Relaxed structures: Fm-3m Li2Te(111) on Fm-3m Mg2Ge(111)

1 cell of Li2Te(111) on 1 of Mg2Ge(111), with [01-1] along [10-1]; the film is strained by −2.2% and −2.2% in the plane and +1.0% along its normal. The learned potential PET-MAD placed the film on the substrate, for up to three pairs of terminations. DFT then relaxed up to 6 Å on each side of the interface, with the rest of the substrate held and the rest of the film rigid, and the same atoms of each slab alone.

The interface (7 Ge, 10 Li, 14 Mg and 5 Te atoms), relaxed in r2SCAN+rVV10:
36
Lattice="4.4848 0 0 -2.2424 3.884 0 0 0 56" pbc="T T F"
Mg -0.001 2.59 6.86
Ge 2.241 3.884 7.563
Mg 2.243 1.295 8.561
Mg 0.001 0 10.36
Ge 2.243 1.295 11.301
Mg 0 2.589 12.2
Mg 2.242 1.295 14.031
Ge 0 2.589 14.947
Mg 0 0 15.862
Mg 0 2.589 17.693
Ge 0 0 18.608
Mg 2.242 1.295 19.524
Mg 0 0 21.355
Ge 2.242 1.295 22.27
Mg 0 2.589 23.186
Mg 2.242 1.295 25.017
Ge -0.001 2.589 25.932
Mg 2.242 3.883 26.854
Mg -0.004 2.589 28.667
Ge 2.239 3.883 29.622
Mg 2.24 1.293 30.429
Li 2.241 3.879 32.285
Te 2.239 1.29 33.37
Li -0.004 2.585 34.296
Li 2.239 1.286 36.161
Te -0.005 2.582 37.125
Li 2.236 3.877 38.076
Li -0.007 2.582 39.927
Te 2.236 3.877 40.893
Li 2.236 1.288 41.858
Li 2.236 3.877 43.709
Te 2.236 1.288 44.675
Li -0.006 2.582 45.638
Li 2.236 1.296 47.459
Te -0.005 2.588 48.456
Li 4.48 0.001 49.18

The strained slab of Fm-3m Li2Te(111) alone (10 Li and 5 Te atoms), relaxed in r2SCAN+rVV10:
15
Lattice="4.4848 0 0 -2.2424 3.884 0 0 0 30.24" pbc="T T F"
Li 2.243 3.876 6.848
Te 2.241 1.286 7.571
Li -0.002 2.581 8.569
Li 2.238 1.285 10.384
Te -0.007 2.579 11.355
Li 2.235 3.874 12.289
Li -0.007 2.58 14.14
Te 2.235 3.874 15.105
Li 2.235 1.285 16.071
Li 2.235 3.874 17.922
Te 2.235 1.285 18.887
Li -0.007 2.579 19.851
Li 2.235 1.293 21.672
Te -0.006 2.585 22.668
Li 2.237 3.882 23.392
